Relaxed crystal structures

Ag2ZnSiSeS3 (Cm), relaxed in r2SCAN:
{"group": "Cm", "cell": {"a": 7.598, "b": 7.462, "c": 7.154, "beta": 121.92}, "sites": [["Ag", "4b", 0, 0.2243, 0], ["Zn", "2a", 0.4924, 0, 0.4859], ["Si", "2a", 0.9866, 0, 0.4853], ["Se", "2a", 0.3396, 0, 0.7167], ["S", "2a", 0.8581, 0, 0.6886], ["S", "4b", 0.3867, 0.2679, 0.276]]}
